Relaxed structures: P4/nmm LiOH(001) on R-3c Al2O3(01-12)

2 cells of LiOH(001) on 1 of Al2O3(01-12), with [1-10] along [2-1-10]; the film is strained by +3.2% and −4.2% in the plane and +1.1% along its normal. The learned potential PET-MAD placed the film on the substrate, for up to three pairs of terminations. DFT then relaxed up to 6 Å on each side of the interface, with the rest of the substrate held and the rest of the film rigid, and the same atoms of each slab alone.

The interface (20 Al, 20 H, 20 Li and 50 O atoms), relaxed in r2SCAN+rVV10:
110
Lattice="4.7491 0 0 0 5.1145 0 0 0 50.4" pbc="T T F"
O 3.141 1.017 6.974
O 3.983 3.575 6.976
Al 4.614 0.123 7.383
Al 2.51 2.68 7.383
O 0.93 1.597 7.889
O 1.445 4.154 7.889
Al 2.357 0.474 8.664
Al 0.019 3.032 8.665
O 3.11 2.291 9.113
O 4.014 4.849 9.114
O 1.638 0.562 10.39
O 0.736 3.118 10.39
Al 2.376 2.348 10.776
Al 4.748 4.905 10.777
O 3.829 1.233 11.484
O 3.295 3.791 11.484
Al 2.375 0.119 12.192
Al 0 2.676 12.192
O 1.647 1.909 12.547
O 0.727 4.466 12.547
O 3.102 0.206 13.892
O 4.022 2.763 13.892
Al 2.375 1.996 14.248
Al 0 4.553 14.248
O 0.92 0.881 14.956
O 1.454 3.438 14.956
Al 0 2.323 15.664
Al 2.375 4.881 15.664
O 3.102 1.556 16.019
O 4.022 4.114 16.019
O 0.727 2.411 17.364
O 1.647 4.968 17.364
Al 2.375 1.643 17.719
Al 0 4.201 17.719
O 3.829 0.528 18.427
O 3.294 3.085 18.427
Al 4.748 1.972 19.135
Al 2.376 4.529 19.135
O 1.643 1.201 19.5
O 0.731 3.759 19.5
O 4.012 2.055 20.83
O 3.111 4.612 20.83
Al 2.36 1.29 21.209
Al 0.015 3.847 21.209
O 0.92 0.171 21.926
O 1.454 2.728 21.926
Al 4.681 1.642 22.579
Al 2.443 4.199 22.579
O 3.086 0.835 22.985
O 4.037 3.392 22.985
H 1.471 1.252 24.041
H 0.903 3.809 24.041
O 0.544 1.379 24.348
O 1.831 3.937 24.348
Li 3.658 0.217 24.749
Li 3.465 2.775 24.749
Li 1.231 0.094 25.633
Li 1.143 2.651 25.633
O 2.579 1.426 26.054
O 4.545 3.983 26.055
H 3.023 1.429 26.908
H 4.099 3.986 26.907
H 0.141 1.251 27.575
H 2.225 3.809 27.575
O 4.746 1.296 28.522
O 2.372 3.853 28.522
Li 1.183 0.016 29.375
Li 3.559 0.017 29.376
Li 1.184 2.574 29.376
Li 3.558 2.574 29.375
O 2.371 1.296 30.229
O 4.746 3.853 30.229
H 2.371 1.296 31.193
H 4.746 3.854 31.193
H 4.746 1.296 31.689
H 2.372 3.853 31.689
O 4.746 1.296 32.653
O 2.372 3.853 32.653
Li 1.183 0.016 33.505
Li 3.559 0.017 33.507
Li 1.184 2.574 33.507
Li 3.558 2.574 33.505
O 2.371 1.296 34.359
O 4.746 3.853 34.359
H 2.371 1.296 35.323
H 4.746 3.854 35.323
H 4.746 1.296 35.819
H 2.372 3.853 35.819
O 4.746 1.296 36.783
O 2.372 3.853 36.783
Li 1.183 0.016 37.635
Li 3.559 0.017 37.637
Li 1.184 2.574 37.637
Li 3.558 2.574 37.635
O 2.371 1.296 38.489
O 4.746 3.853 38.489
H 2.362 1.293 39.449
H 4.736 3.851 39.449
H 4.737 1.284 39.945
H 2.362 3.841 39.945
O 0.001 1.289 40.905
O 2.375 3.846 40.905
Li 1.186 0.01 41.757
Li 3.561 0.01 41.758
Li 1.186 2.568 41.758
Li 3.56 2.567 41.757
O 2.375 1.289 42.607
O 0 3.846 42.607
H 2.372 1.284 43.563
H 4.747 3.841 43.563

The strained slab of P4/nmm LiOH(001) alone (20 H, 20 Li and 20 O atoms), relaxed in r2SCAN+rVV10:
60
Lattice="4.7491 0 0 0 5.1145 0 0 0 33.6" pbc="T T F"
H 4.748 1.319 6.742
H 2.388 3.874 6.742
O 0.005 1.322 7.698
O 2.383 3.879 7.698
Li 1.194 0.044 8.543
Li 1.194 2.601 8.546
Li 3.568 0.043 8.552
Li 3.569 2.602 8.551
O 2.383 1.322 9.4
O 0.011 3.88 9.4
H 2.353 1.317 10.36
H 4.744 3.876 10.36
H 4.728 1.339 10.858
H 2.362 3.897 10.858
O 0.003 1.341 11.817
O 2.377 3.898 11.817
Li 1.189 0.062 12.67
Li 3.564 0.062 12.671
Li 1.19 2.62 12.671
Li 3.564 2.619 12.67
O 2.377 1.341 13.524
O 0.002 3.898 13.524
H 2.377 1.342 14.488
H 0.002 3.899 14.488
H 0.003 1.342 14.983
H 2.378 3.899 14.983
O 0.003 1.341 15.948
O 2.377 3.898 15.948
Li 1.189 0.062 16.8
Li 3.564 0.062 16.802
Li 1.19 2.62 16.802
Li 3.564 2.619 16.8
O 2.377 1.341 17.654
O 0.002 3.898 17.654
H 2.377 1.342 18.618
H 0.002 3.899 18.618
H 0.003 1.342 19.114
H 2.378 3.899 19.114
O 0.003 1.341 20.078
O 2.377 3.898 20.078
Li 1.189 0.062 20.93
Li 3.564 0.062 20.932
Li 1.19 2.62 20.932
Li 3.564 2.619 20.93
O 2.377 1.341 21.784
O 0.002 3.898 21.784
H 2.368 1.339 22.744
H 4.742 3.896 22.744
H 4.743 1.329 23.24
H 2.368 3.887 23.24
O 0.007 1.335 24.2
O 2.381 3.892 24.2
Li 1.191 0.056 25.052
Li 3.566 0.056 25.053
Li 1.192 2.613 25.053
Li 3.566 2.613 25.052
O 2.38 1.334 25.902
O 0.006 3.892 25.902
H 2.378 1.329 26.858
H 0.004 3.886 26.858
